Relaxed structures from a DFT study of an adlayer of Cp on Si/Ti-terminated C54-TiSi2(131) (axes a < b < c)

They can include metastable forms and reference structures, such as a clean host or a free molecule. Learned potentials proposed many of the starting structures, and made any amorphous part.

A slab (C15H15Si48Ti24), relaxed in rev-vdW-DF2 with the first 36 atoms held:
102
Lattice="11.2998 0 0 -0.3276 9.7828 0 0 0 27.5" pbc="T T F"
Ti 2.534 0.134 6.02
Si -0.004 1.211 6
Si 8.731 2.317 6.04
Ti 6.192 3.394 6.02
Si 3.653 4.472 6
Si 1.088 5.578 6.04
Ti 9.849 6.655 6.02
Si 7.311 7.733 6
Si 4.746 8.839 6.04
Si 6.667 0.95 6.575
Si 4.103 2.057 6.615
Ti 1.564 3.134 6.595
Si 10.325 4.211 6.575
Si 7.76 5.317 6.615
Ti 5.221 6.395 6.595
Si 2.682 7.472 6.575
Si 0.117 8.578 6.615
Ti 8.879 9.656 6.595
Si 4.083 0.167 8.302
Si 1.518 1.274 8.342
Ti 10.279 2.351 8.322
Si 7.74 3.428 8.302
Si 5.175 4.535 8.342
Ti 2.636 5.612 8.322
Si 0.098 6.689 8.302
Si 8.832 7.796 8.342
Ti 6.294 8.873 8.322
Si 8.189 1.013 8.918
Ti 5.651 2.09 8.898
Si 3.112 3.168 8.878
Si 0.547 4.274 8.918
Ti 9.308 5.351 8.898
Si 6.769 6.428 8.878
Si 4.204 7.535 8.918
Ti 1.666 8.612 8.898
Si 10.427 9.69 8.878
Si 0.538 2.374 10.627
Si 4.167 5.625 10.617
Si 5.592 0.243 10.689
Ti 3.054 1.323 10.651
Si 9.257 3.51 10.686
Ti 6.705 4.579 10.651
Si 1.583 6.793 10.717
Ti 10.364 7.866 10.689
Si 7.827 8.915 10.67
Ti 9.748 1.035 11.134
Ti 5.737 7.523 11.119
Si 7.208 2.121 11.18
Ti 2.096 4.293 11.191
Si 10.869 5.433 11.222
Si 8.285 6.495 11.245
Si 3.218 8.659 11.213
Si 4.614 3.253 11.285
Si 0.658 9.754 11.336
Si 4.613 1.272 12.812
Ti 10.827 3.555 12.865
Si 8.296 4.577 12.861
Ti 3.153 6.755 12.876
Ti 7.114 0.357 13.049
Si 1.986 2.457 12.969
Si 5.626 5.706 12.995
Si 0.672 7.795 12.988
Si 9.338 9.033 12.985
Si 7.213 7.585 13.248
Si 11.182 1.115 13.407
Si 8.822 2.187 13.377
Si 4.782 8.553 13.416
Si 3.61 4.3 13.503
Si 1.152 5.333 13.511
Ti 6.242 3.171 13.559
Ti 2.549 0.028 13.809
Ti 9.706 6.577 13.763
H 5.332 1.092 15.273
C 6.352 1.402 15.414
H 7.955 4.731 15.549
H 7.02 9.202 15.626
C 7.424 0.501 15.683
C 8.68 5.521 15.662
H 10.631 4.438 15.798
C 10.083 5.377 15.792
C 8.364 6.894 15.77
H 7.354 7.288 15.841
H 0.035 9.088 15.787
C 1.049 9.442 15.844
C 1.765 1.023 15.861
C 3.176 1.075 15.943
H 1.098 1.881 15.864
C 6.747 2.7 15.879
C 10.643 6.674 15.94
H 2.284 7.561 15.924
C 9.571 7.614 15.928
C 2.221 8.647 15.908
H 3.755 1.991 16.015
C 3.33 9.524 15.986
H 6.054 3.535 16.064
H 0.39 6.887 16.111
H 9.623 8.682 16.097
H 4.361 9.208 16.113
C 8.46 1.235 16.309
C 8.043 2.56 16.451
H 9.424 0.85 16.636
H 8.625 3.344 16.927

A slab (C20H20Si48Ti24), relaxed in rev-vdW-DF2 with the first 36 atoms held:
112
Lattice="11.2998 0 0 -0.3276 9.7828 0 0 0 27.5" pbc="T T F"
Ti 2.534 0.134 6.02
Si -0.004 1.211 6
Si 8.731 2.317 6.04
Ti 6.192 3.394 6.02
Si 3.653 4.472 6
Si 1.088 5.578 6.04
Ti 9.849 6.655 6.02
Si 7.311 7.733 6
Si 4.746 8.839 6.04
Si 6.667 0.95 6.575
Si 4.103 2.057 6.615
Ti 1.564 3.134 6.595
Si 10.325 4.211 6.575
Si 7.76 5.317 6.615
Ti 5.221 6.395 6.595
Si 2.682 7.472 6.575
Si 0.117 8.578 6.615
Ti 8.879 9.656 6.595
Si 4.083 0.167 8.302
Si 1.518 1.274 8.342
Ti 10.279 2.351 8.322
Si 7.74 3.428 8.302
Si 5.175 4.535 8.342
Ti 2.636 5.612 8.322
Si 0.098 6.689 8.302
Si 8.832 7.796 8.342
Ti 6.294 8.873 8.322
Si 8.189 1.013 8.918
Ti 5.651 2.09 8.898
Si 3.112 3.168 8.878
Si 0.547 4.274 8.918
Ti 9.308 5.351 8.898
Si 6.769 6.428 8.878
Si 4.204 7.535 8.918
Ti 1.666 8.612 8.898
Si 10.427 9.69 8.878
Si 0.523 2.356 10.593
Si 7.853 8.919 10.614
Si 5.57 0.222 10.668
Ti 3.06 1.311 10.659
Si 9.216 3.524 10.702
Ti 6.704 4.614 10.692
Si 4.157 5.648 10.664
Si 1.592 6.762 10.707
Ti 10.375 7.851 10.653
Si 7.148 2.127 11.083
Ti 5.762 7.555 11.141
Ti 2.053 4.255 11.201
Si 10.819 5.389 11.16
Si 3.222 8.616 11.182
Si 0.678 9.739 11.208
Ti 9.755 1.048 11.306
Si 4.599 3.267 11.309
Si 8.29 6.517 11.263
Ti 7.169 0.296 12.836
Si 4.672 1.315 12.833
Ti 10.842 3.502 12.846
Si 0.6 7.923 12.908
Si 9.311 8.932 12.919
Si 2.059 2.363 12.992
Si 5.654 5.75 12.996
Ti 3.134 6.862 13.04
Si 8.539 2.396 13.133
Si 8.265 4.756 13.063
Si 1.002 5.484 13.285
Si 3.527 4.349 13.376
Si 7.187 7.627 13.404
Si 4.86 8.698 13.367
Si 0.074 0.963 13.554
Ti 2.333 9.67 13.577
Ti 6.149 3.275 13.762
Ti 9.832 6.639 13.878
H 10.484 3.755 14.902
C 11.153 2.964 15.295
H 1.942 6.847 15.281
C 2.772 7.534 15.44
H 9.685 1.291 15.479
C 10.74 1.582 15.532
H 4.154 1.742 15.522
H 6.697 0.802 15.591
C 6.392 1.848 15.671
C 5.055 2.323 15.654
H 9.069 9.052 15.728
H 4.464 6.117 15.791
C 9.41 8.024 15.793
C 2.634 8.924 15.821
C 7.242 2.969 15.88
C 5.08 3.718 15.878
C 8.567 6.893 15.928
C 4.048 7.11 15.907
C 10.754 7.576 15.871
H 0.335 8.196 15.861
H 1.697 9.49 15.882
H 8.322 2.925 15.987
C 1.012 3.198 16.036
H 1.625 4.099 16.013
C 6.43 4.126 16.004
H 4.195 4.33 16.014
H 7.483 6.929 15.977
C 9.388 5.744 16.071
C 10.739 6.174 16.055
H 6.768 5.131 16.221
H 0.303 5.546 16.232
H 9.05 4.735 16.268
C 0.325 1.084 16.561
C 4.669 8.18 16.57
C 3.789 9.273 16.556
C 1.291 2.042 16.817
H 5.655 8.164 17.033
H 0.232 0.118 17.052
H 4.29 0.436 17.059
H 2.127 1.938 17.509

A slab (C20H20Si48Ti24), relaxed in rev-vdW-DF2 with the first 36 atoms held:
112
Lattice="11.2998 0 0 -0.3276 9.7828 0 0 0 27.5" pbc="T T F"
Ti 2.534 0.134 6.02
Si -0.004 1.211 6
Si 8.731 2.317 6.04
Ti 6.192 3.394 6.02
Si 3.653 4.472 6
Si 1.088 5.578 6.04
Ti 9.849 6.655 6.02
Si 7.311 7.733 6
Si 4.746 8.839 6.04
Si 6.667 0.95 6.575
Si 4.103 2.057 6.615
Ti 1.564 3.134 6.595
Si 10.325 4.211 6.575
Si 7.76 5.317 6.615
Ti 5.221 6.395 6.595
Si 2.682 7.472 6.575
Si 0.117 8.578 6.615
Ti 8.879 9.656 6.595
Si 4.083 0.167 8.302
Si 1.518 1.274 8.342
Ti 10.279 2.351 8.322
Si 7.74 3.428 8.302
Si 5.175 4.535 8.342
Ti 2.636 5.612 8.322
Si 0.098 6.689 8.302
Si 8.832 7.796 8.342
Ti 6.294 8.873 8.322
Si 8.189 1.013 8.918
Ti 5.651 2.09 8.898
Si 3.112 3.168 8.878
Si 0.547 4.274 8.918
Ti 9.308 5.351 8.898
Si 6.769 6.428 8.878
Si 4.204 7.535 8.918
Ti 1.666 8.612 8.898
Si 10.427 9.69 8.878
Si 0.537 2.398 10.614
Si 4.18 5.617 10.593
Si 5.577 0.241 10.707
Ti 3.06 1.329 10.653
Si 9.227 3.484 10.668
Ti 6.717 4.573 10.659
Si 1.573 6.785 10.703
Ti 10.361 7.875 10.692
Si 7.814 8.909 10.664
Ti 9.746 1.034 11.141
Si 10.806 5.388 11.084
Si 7.207 2.095 11.181
Si 4.662 3.218 11.209
Ti 5.709 7.516 11.201
Si 3.176 8.65 11.16
Ti 2.112 4.309 11.306
Si 8.256 6.528 11.309
Si 0.647 9.778 11.263
Ti 10.826 3.557 12.836
Si 8.329 4.576 12.833
Ti 3.199 6.764 12.846
Si 4.584 1.401 12.908
Si 1.996 2.41 12.919
Ti 7.118 0.341 13.039
Si 5.715 5.625 12.992
Si 9.31 9.011 12.996
Si 0.896 5.655 13.137
Si 0.622 8.016 13.063
Si 4.658 8.745 13.286
Si 11.172 1.105 13.403
Si 8.845 2.176 13.366
Si 7.183 7.612 13.375
Ti 6.317 3.149 13.576
Si 3.73 4.224 13.556
Ti 9.805 6.538 13.763
Ti 2.516 0.117 13.879
H 2.841 7.017 14.902
H 5.931 0.327 15.28
C 3.51 6.226 15.295
C 6.759 1.018 15.44
H 2.04 4.553 15.481
C 3.096 4.844 15.534
H 7.799 5.015 15.521
H 10.339 4.066 15.596
H 1.755 2.531 15.728
C 10.037 5.113 15.674
C 8.703 5.593 15.655
C 2.094 1.503 15.793
C 6.614 2.407 15.819
H 8.129 9.392 15.794
C 1.25 0.373 15.927
C 8.036 0.599 15.91
C 3.437 1.053 15.872
H 4.319 1.673 15.863
H 5.675 2.97 15.878
C 10.892 6.23 15.884
C 8.733 6.988 15.876
H 0.166 0.41 15.976
H 0.672 6.183 15.993
C 4.669 6.459 16.037
H 5.282 7.36 16.013
C 10.084 7.391 16.005
H 7.85 7.604 16.01
C 1.742 9.005 16.07
C 3.094 9.434 16.055
H 10.426 8.395 16.221
H 3.957 8.806 16.232
H 1.403 7.997 16.266
C 8.651 1.673 16.573
C 7.767 2.762 16.556
C 3.98 4.346 16.565
C 4.947 5.304 16.82
H 9.637 1.662 17.037
H 3.886 3.381 17.056
H 7.935 3.709 17.058
H 5.782 5.2 17.512

A slab (C20H20Si48Ti24), relaxed in rev-vdW-DF2 with the first 36 atoms held:
112
Lattice="11.2998 0 0 -0.3276 9.7828 0 0 0 27.5" pbc="T T F"
Ti 2.534 0.134 6.02
Si -0.004 1.211 6
Si 8.731 2.317 6.04
Ti 6.192 3.394 6.02
Si 3.653 4.472 6
Si 1.088 5.578 6.04
Ti 9.849 6.655 6.02
Si 7.311 7.733 6
Si 4.746 8.839 6.04
Si 6.667 0.95 6.575
Si 4.103 2.057 6.615
Ti 1.564 3.134 6.595
Si 10.325 4.211 6.575
Si 7.76 5.317 6.615
Ti 5.221 6.395 6.595
Si 2.682 7.472 6.575
Si 0.117 8.578 6.615
Ti 8.879 9.656 6.595
Si 4.083 0.167 8.302
Si 1.518 1.274 8.342
Ti 10.279 2.351 8.322
Si 7.74 3.428 8.302
Si 5.175 4.535 8.342
Ti 2.636 5.612 8.322
Si 0.098 6.689 8.302
Si 8.832 7.796 8.342
Ti 6.294 8.873 8.322
Si 8.189 1.013 8.918
Ti 5.651 2.09 8.898
Si 3.112 3.168 8.878
Si 0.547 4.274 8.918
Ti 9.308 5.351 8.898
Si 6.769 6.428 8.878
Si 4.204 7.535 8.918
Ti 1.666 8.612 8.898
Si 10.427 9.69 8.878
Si 0.538 2.397 10.614
Si 4.181 5.616 10.592
Si 5.577 0.24 10.707
Ti 3.061 1.329 10.652
Si 9.227 3.483 10.668
Ti 6.717 4.572 10.659
Si 1.574 6.784 10.702
Ti 10.361 7.875 10.692
Si 7.815 8.909 10.664
Ti 9.747 1.033 11.141
Si 10.806 5.387 11.083
Si 7.207 2.094 11.181
Si 4.663 3.217 11.208
Ti 5.71 7.515 11.201
Si 3.176 8.65 11.16
Ti 2.112 4.308 11.306
Si 8.257 6.527 11.309
Si 0.648 9.778 11.263
Ti 10.826 3.557 12.836
Si 8.33 4.576 12.833
Ti 3.2 6.763 12.845
Si 4.585 1.401 12.908
Si 1.997 2.409 12.919
Ti 7.119 0.34 13.039
Si 5.716 5.623 12.992
Si 9.311 9.01 12.996
Si 0.897 5.656 13.133
Si 0.623 8.016 13.063
Si 4.659 8.744 13.285
Si 11.173 1.104 13.404
Si 8.845 2.176 13.366
Si 7.184 7.61 13.376
Ti 6.318 3.148 13.576
Si 3.731 4.223 13.554
Ti 9.807 6.536 13.762
Ti 2.518 0.116 13.878
H 2.843 7.015 14.901
H 5.931 0.323 15.281
C 3.511 6.223 15.294
C 6.76 1.011 15.439
H 2.041 4.551 15.478
C 3.096 4.841 15.532
H 7.808 5.007 15.521
H 10.349 4.061 15.59
H 1.758 2.528 15.729
C 10.046 5.107 15.67
C 8.711 5.586 15.654
C 2.097 1.5 15.793
C 6.62 2.401 15.819
H 8.128 9.381 15.788
C 1.254 0.369 15.928
C 8.038 0.59 15.905
C 3.441 1.051 15.871
H 4.322 1.671 15.861
H 5.681 2.965 15.882
C 10.899 6.226 15.88
C 8.739 6.981 15.878
H 0.17 0.406 15.977
H 0.679 6.18 15.988
C 4.671 6.455 16.036
H 5.284 7.355 16.012
C 10.089 7.386 16.004
H 7.855 7.595 16.014
C 1.747 9.002 16.07
C 3.098 9.432 16.053
H 10.431 8.389 16.221
H 3.961 8.804 16.23
H 1.409 7.993 16.266
C 8.657 1.662 16.567
C 7.775 2.753 16.553
C 3.981 4.342 16.562
C 4.948 5.299 16.817
H 9.644 1.649 17.028
H 3.886 3.377 17.052
H 7.947 3.699 17.056
H 5.784 5.194 17.509

A slab (C25H25Si48Ti24), relaxed in rev-vdW-DF2 with the first 36 atoms held:
122
Lattice="11.2998 0 0 -0.3276 9.7828 0 0 0 27.5" pbc="T T F"
Ti 2.534 0.134 6.02
Si -0.004 1.211 6
Si 8.731 2.317 6.04
Ti 6.192 3.394 6.02
Si 3.653 4.472 6
Si 1.088 5.578 6.04
Ti 9.849 6.655 6.02
Si 7.311 7.733 6
Si 4.746 8.839 6.04
Si 6.667 0.95 6.575
Si 4.103 2.057 6.615
Ti 1.564 3.134 6.595
Si 10.325 4.211 6.575
Si 7.76 5.317 6.615
Ti 5.221 6.395 6.595
Si 2.682 7.472 6.575
Si 0.117 8.578 6.615
Ti 8.879 9.656 6.595
Si 4.083 0.167 8.302
Si 1.518 1.274 8.342
Ti 10.279 2.351 8.322
Si 7.74 3.428 8.302
Si 5.175 4.535 8.342
Ti 2.636 5.612 8.322
Si 0.098 6.689 8.302
Si 8.832 7.796 8.342
Ti 6.294 8.873 8.322
Si 8.189 1.013 8.918
Ti 5.651 2.09 8.898
Si 3.112 3.168 8.878
Si 0.547 4.274 8.918
Ti 9.308 5.351 8.898
Si 6.769 6.428 8.878
Si 4.204 7.535 8.918
Ti 1.666 8.612 8.898
Si 10.427 9.69 8.878
Si 0.518 2.416 10.63
Ti 6.716 4.562 10.645
Si 4.176 5.642 10.611
Ti 10.352 7.834 10.64
Si 7.833 8.885 10.603
Si 5.56 0.243 10.687
Ti 3.06 1.343 10.655
Si 9.255 3.514 10.674
Si 1.599 6.763 10.675
Si 0.661 9.731 11.122
Si 7.186 2.12 11.174
Si 10.882 5.395 11.166
Si 3.198 8.666 11.178
Ti 9.699 1.042 11.26
Si 4.639 3.237 11.254
Ti 2.097 4.324 11.287
Si 8.271 6.487 11.278
Ti 5.74 7.54 11.295
Ti 7.144 0.264 12.833
Si 8.337 4.503 12.816
Ti 10.814 3.555 12.917
Si 5.645 5.588 12.914
Ti 3.164 6.817 12.87
Si 0.634 7.886 12.884
Si 4.613 1.409 12.966
Si 2.138 2.467 12.97
Si 9.32 8.946 12.977
Si 0.115 0.958 13.116
Si 0.988 5.54 13.431
Si 7.355 7.584 13.449
Si 4.648 8.798 13.356
Ti 9.846 6.51 13.477
Si 8.715 2.081 13.598
Ti 6.268 3.24 13.687
Si 3.588 4.372 13.686
Ti 2.488 0.028 13.782
H 0.182 3.256 14.87
H 7.442 4.164 15.128
H 10.144 0.953 15.208
H 6.245 1.657 15.214
C 9.664 1.929 15.419
H 9.051 5.415 15.441
C 7.535 7.137 15.428
C 10.552 3.114 15.452
H 6.654 6.495 15.543
C 8.843 6.474 15.64
H -0.184 9.043 15.639
C 3.5 4.55 15.653
H 1.93 7.404 15.682
C 1.969 8.487 15.735
C 0.851 9.351 15.723
H 4.905 6.346 15.785
C 1.646 0.897 15.851
C 3.058 0.865 15.94
H 1.009 1.768 15.929
C 6.128 2.484 15.94
H 4.218 3.741 15.912
C 6.689 3.805 15.86
C 3.135 9.29 15.897
H 4.15 8.919 16.016
H 3.704 1.724 16.06
C 4.028 5.843 16.175
C 7.616 8.368 16.213
H 6.81 9.099 16.282
H 1.674 3.434 16.426
C 9.619 7.293 16.441
C 2.289 4.322 16.474
C 10.336 3.795 16.634
C 8.95 1.979 16.693
H 10.628 7.069 16.79
C 8.868 8.467 16.778
H 10.851 4.701 16.943
H 8.193 1.272 17.016
C 6.533 4.412 17.126
C 5.63 2.316 17.248
C 3.273 6.242 17.237
C 9.361 3.084 17.402
C 2.193 5.301 17.421
H 6.868 5.408 17.405
H 9.244 9.293 17.378
H 5.143 1.424 17.638
H 3.441 7.128 17.848
C 5.882 3.501 17.969
H 1.452 5.347 18.22
H 8.991 3.382 18.38
H 5.57 3.696 18.994

A slab (C25H25Si48Ti24), relaxed in rev-vdW-DF2 with the first 36 atoms held:
122
Lattice="11.2998 0 0 -0.3276 9.7828 0 0 0 27.5" pbc="T T F"
Ti 2.534 0.134 6.02
Si -0.004 1.211 6
Si 8.731 2.317 6.04
Ti 6.192 3.394 6.02
Si 3.653 4.472 6
Si 1.088 5.578 6.04
Ti 9.849 6.655 6.02
Si 7.311 7.733 6
Si 4.746 8.839 6.04
Si 6.667 0.95 6.575
Si 4.103 2.057 6.615
Ti 1.564 3.134 6.595
Si 10.325 4.211 6.575
Si 7.76 5.317 6.615
Ti 5.221 6.395 6.595
Si 2.682 7.472 6.575
Si 0.117 8.578 6.615
Ti 8.879 9.656 6.595
Si 4.083 0.167 8.302
Si 1.518 1.274 8.342
Ti 10.279 2.351 8.322
Si 7.74 3.428 8.302
Si 5.175 4.535 8.342
Ti 2.636 5.612 8.322
Si 0.098 6.689 8.302
Si 8.832 7.796 8.342
Ti 6.294 8.873 8.322
Si 8.189 1.013 8.918
Ti 5.651 2.09 8.898
Si 3.112 3.168 8.878
Si 0.547 4.274 8.918
Ti 9.308 5.351 8.898
Si 6.769 6.428 8.878
Si 4.204 7.535 8.918
Ti 1.666 8.612 8.898
Si 10.427 9.69 8.878
Si 0.518 2.415 10.63
Ti 6.716 4.561 10.645
Si 4.175 5.641 10.612
Ti 10.352 7.832 10.639
Si 7.834 8.883 10.603
Si 5.56 0.242 10.685
Ti 3.06 1.342 10.656
Si 9.255 3.512 10.673
Si 1.6 6.762 10.675
Si 0.661 9.729 11.123
Si 7.186 2.118 11.173
Si 10.883 5.393 11.168
Si 3.199 8.666 11.18
Ti 9.7 1.039 11.26
Si 4.638 3.236 11.257
Ti 2.097 4.322 11.287
Si 8.271 6.485 11.28
Ti 5.741 7.538 11.293
Ti 7.144 0.259 12.831
Si 8.336 4.498 12.815
Ti 10.814 3.551 12.916
Si 5.642 5.587 12.916
Ti 3.162 6.817 12.87
Si 0.635 7.882 12.881
Si 4.615 1.402 12.963
Si 2.141 2.467 12.974
Si 9.322 8.942 12.975
Si 0.118 0.958 13.117
Si 0.99 5.533 13.436
Si 4.655 8.789 13.362
Ti 9.846 6.505 13.477
Si 7.356 7.581 13.454
Si 8.715 2.075 13.596
Ti 6.269 3.236 13.688
Si 3.588 4.377 13.693
Ti 2.49 0.025 13.78
H 0.155 3.26 14.89
H 7.452 4.142 15.131
H 10.141 0.929 15.196
H 6.234 1.644 15.207
C 9.652 1.9 15.414
H 9.078 5.381 15.431
C 7.558 7.101 15.427
C 10.535 3.087 15.479
H 6.68 6.454 15.533
C 8.868 6.439 15.635
H -0.166 8.987 15.628
C 3.5 4.536 15.661
H 1.985 7.394 15.67
C 2 8.477 15.729
C 0.862 9.316 15.718
H 4.913 6.324 15.831
C 1.628 0.871 15.853
C 3.039 0.87 15.945
H 0.973 1.73 15.938
C 6.125 2.469 15.936
H 4.215 3.723 15.915
C 6.694 3.787 15.861
C 3.146 9.306 15.896
H 4.17 8.957 16.016
H 3.667 1.742 16.071
C 4.028 5.821 16.203
C 7.635 8.322 16.226
H 6.827 9.051 16.301
H 1.661 3.419 16.398
C 9.641 7.251 16.445
C 2.278 4.304 16.465
C 8.931 1.918 16.687
C 10.311 3.74 16.674
H 10.65 7.024 16.793
C 8.888 8.419 16.793
H 8.178 1.199 16.989
H 10.819 4.642 17.006
C 6.543 4.391 17.129
C 5.625 2.3 17.244
C 3.261 6.213 17.259
C 9.335 3.007 17.422
C 2.175 5.274 17.42
H 6.886 5.383 17.411
H 9.261 9.242 17.4
H 5.132 1.41 17.63
H 3.424 7.093 17.879
C 5.884 3.482 17.969
H 1.425 5.316 18.211
H 8.962 3.28 18.407
H 5.572 3.676 18.994

A slab (C25H25Si48Ti24), relaxed in rev-vdW-DF2 with the first 36 atoms held:
122
Lattice="11.2998 0 0 -0.3276 9.7828 0 0 0 27.5" pbc="T T F"
Ti 2.534 0.134 6.02
Si -0.004 1.211 6
Si 8.731 2.317 6.04
Ti 6.192 3.394 6.02
Si 3.653 4.472 6
Si 1.088 5.578 6.04
Ti 9.849 6.655 6.02
Si 7.311 7.733 6
Si 4.746 8.839 6.04
Si 6.667 0.95 6.575
Si 4.103 2.057 6.615
Ti 1.564 3.134 6.595
Si 10.325 4.211 6.575
Si 7.76 5.317 6.615
Ti 5.221 6.395 6.595
Si 2.682 7.472 6.575
Si 0.117 8.578 6.615
Ti 8.879 9.656 6.595
Si 4.083 0.167 8.302
Si 1.518 1.274 8.342
Ti 10.279 2.351 8.322
Si 7.74 3.428 8.302
Si 5.175 4.535 8.342
Ti 2.636 5.612 8.322
Si 0.098 6.689 8.302
Si 8.832 7.796 8.342
Ti 6.294 8.873 8.322
Si 8.189 1.013 8.918
Ti 5.651 2.09 8.898
Si 3.112 3.168 8.878
Si 0.547 4.274 8.918
Ti 9.308 5.351 8.898
Si 6.769 6.428 8.878
Si 4.204 7.535 8.918
Ti 1.666 8.612 8.898
Si 10.427 9.69 8.878
Ti 3.064 1.311 10.637
Si 0.52 2.392 10.61
Si 4.176 5.637 10.625
Ti 10.377 7.857 10.644
Si 7.831 8.886 10.61
Si 5.574 0.241 10.682
Si 9.238 3.516 10.701
Ti 6.708 4.585 10.666
Si 1.584 6.781 10.7
Si 7.175 2.138 11.132
Si 10.855 5.393 11.146
Ti 9.709 1.035 11.209
Si 8.298 6.492 11.22
Si 3.177 8.66 11.189
Si 0.953 0.008 11.262
Si 4.619 3.234 11.286
Ti 2.095 4.306 11.272
Ti 5.706 7.549 11.278
Ti 7.184 0.285 12.811
Si 4.647 1.292 12.882
Si 2.04 2.413 12.864
Ti 10.827 3.543 12.874
Si 8.304 4.605 12.93
Ti 3.159 6.846 12.887
Si 0.646 7.907 12.911
Si 9.417 8.983 12.949
Si 5.702 5.636 12.994
Si 8.735 2.229 13.326
Si 0.988 5.549 13.318
Si 7.375 7.574 13.266
Si -0.015 1.091 13.416
Ti 6.258 3.175 13.512
Si 3.662 4.379 13.541
Si 4.807 8.692 13.587
Ti 2.5 0.093 13.691
Ti 9.816 6.541 13.794
H 7.257 0.282 14.786
C 7.637 1.353 14.948
H 2.998 6.535 15.218
H 5.627 6.997 15.169
H 3.792 0.292 15.35
H 0.969 8.937 15.251
H 3.614 2.823 15.351
C 3.454 3.916 15.436
C 4.906 7.806 15.414
H 5.585 2.139 15.505
H 9.742 0.858 15.611
C 6.675 2.278 15.598
H 1.214 3.61 15.628
C 1.569 0.06 15.826
C 8.843 1.444 15.777
H 8.01 4.964 15.805
C 8.813 5.692 15.816
C 8.66 7.104 15.831
C 3.561 7.309 15.767
C 2.885 0.636 15.889
H 10.625 4.403 15.917
C 10.197 5.401 15.869
C 10.91 6.635 15.893
H 7.72 7.64 15.92
C 9.953 7.684 15.868
H 10.165 8.742 15.918
C 2.106 4.071 16.047
H 0.687 6.745 15.982
H 5.439 4.624 16.316
C 4.37 4.489 16.457
C 5.311 8.618 16.583
C 7.3 2.811 16.742
H 6.26 9.144 16.688
C 8.621 2.336 16.824
C 0.875 0.484 16.985
C 3.204 7.807 16.987
C 2.981 1.37 17.085
H 11.163 0.214 17.276
C 2.241 4.616 17.29
H 3.854 1.922 17.429
H 6.824 3.47 17.466
C 3.645 4.861 17.548
H 2.265 7.638 17.512
C 4.299 8.594 17.502
H 9.355 2.615 17.579
C 1.746 1.279 17.749
H 1.433 4.794 18
H 4.045 5.32 18.451
H 4.295 9.101 18.465
H 1.488 1.792 18.674

A slab (C30H30Si48Ti24), relaxed in rev-vdW-DF2 with the first 36 atoms held:
132
Lattice="11.2998 0 0 -0.3276 9.7828 0 0 0 27.5" pbc="T T F"
Ti 2.534 0.134 6.02
Si -0.004 1.211 6
Si 8.731 2.317 6.04
Ti 6.192 3.394 6.02
Si 3.653 4.472 6
Si 1.088 5.578 6.04
Ti 9.849 6.655 6.02
Si 7.311 7.733 6
Si 4.746 8.839 6.04
Si 6.667 0.95 6.575
Si 4.103 2.057 6.615
Ti 1.564 3.134 6.595
Si 10.325 4.211 6.575
Si 7.76 5.317 6.615
Ti 5.221 6.395 6.595
Si 2.682 7.472 6.575
Si 0.117 8.578 6.615
Ti 8.879 9.656 6.595
Si 4.083 0.167 8.302
Si 1.518 1.274 8.342
Ti 10.279 2.351 8.322
Si 7.74 3.428 8.302
Si 5.175 4.535 8.342
Ti 2.636 5.612 8.322
Si 0.098 6.689 8.302
Si 8.832 7.796 8.342
Ti 6.294 8.873 8.322
Si 8.189 1.013 8.918
Ti 5.651 2.09 8.898
Si 3.112 3.168 8.878
Si 0.547 4.274 8.918
Ti 9.308 5.351 8.898
Si 6.769 6.428 8.878
Si 4.204 7.535 8.918
Ti 1.666 8.612 8.898
Si 10.427 9.69 8.878
Ti 3.052 1.301 10.592
Si 0.515 2.366 10.602
Ti 6.724 4.577 10.639
Si 4.171 5.677 10.618
Ti 10.376 7.81 10.62
Si 7.844 8.894 10.586
Si 5.564 0.257 10.655
Si 9.234 3.511 10.692
Si 1.603 6.787 10.702
Si 7.152 2.139 11.194
Si 4.62 3.215 11.169
Si 10.846 5.377 11.197
Si 8.304 6.47 11.212
Si 3.203 8.666 11.196
Si 0.648 9.712 11.233
Ti 9.693 1.038 11.335
Ti 2.057 4.324 11.295
Ti 5.74 7.618 11.299
Ti 7.106 0.238 12.834
Si 4.585 1.338 12.833
Si 2.035 2.424 12.858
Ti 10.803 3.51 12.874
Si 8.296 4.502 12.908
Si 5.706 5.725 12.873
Ti 3.176 6.818 12.93
Si 0.663 7.745 12.874
Si 9.292 8.841 12.857
Si 3.73 4.335 13.196
Si 0.069 1.006 13.256
Si 7.339 7.451 13.477
Si 4.607 8.825 13.542
Ti 2.425 0.086 13.74
Si 8.64 2.12 13.651
Ti 6.061 3.337 13.669
Si 1.031 5.396 13.71
Ti 9.82 6.476 13.679
H 6.843 0.497 14.82
H 8.966 5.265 15.11
H 9.938 7.94 15.078
C 6.05 9.291 15.143
C 0.716 0.482 15.184
C 4.401 3.831 15.172
H 3.227 7.251 15.229
C 7.01 8.142 15.304
H 10.937 0.502 15.435
H 4.399 1.602 15.368
H 3.349 4.028 15.43
H 8.047 8.511 15.404
C 4.945 2.521 15.471
H 1.44 2.606 15.538
C 5.476 4.768 15.464
H 5.393 5.848 15.453
C 1.612 1.542 15.645
C 9.185 2.144 15.591
C 1.571 5.709 15.645
H 0.611 8.049 15.555
C 1.062 9.02 15.586
H 8.388 2.9 15.699
H 10.772 3.735 15.658
H 0.68 6.365 15.765
C 9.408 5.864 15.936
C 2.844 6.429 15.855
C 9.936 7.192 15.905
C 6.228 2.674 15.995
C 6.576 4.049 15.951
C 10.37 2.836 16.123
H 7.485 4.506 16.323
C 2.191 9.348 16.34
C 2.635 0.972 16.395
H 6.832 1.879 16.408
C 5.344 9.366 16.388
H 8.14 0.331 16.549
C 8.949 1.051 16.567
C 6.679 7.523 16.589
H 4.987 0.361 16.69
C 1.49 4.799 16.805
H 2.827 8.632 16.848
H 3.355 1.534 16.98
C 3.41 6.007 17.031
H 7.216 6.677 17.016
H 0.608 4.244 17.072
C 10.224 7.576 17.233
C 5.722 8.292 17.219
C 10.728 2.274 17.321
C 9.384 5.451 17.284
H 4.352 6.342 17.451
H 10.65 8.527 17.534
C 9.851 1.172 17.589
C 2.567 5.009 17.622
H 9.093 4.472 17.654
H 0.24 2.58 17.979
C 9.884 6.505 18.073
H 5.333 8.131 18.224
H 9.885 0.542 18.478
H 2.732 4.544 18.595
H 10.027 6.473 19.152
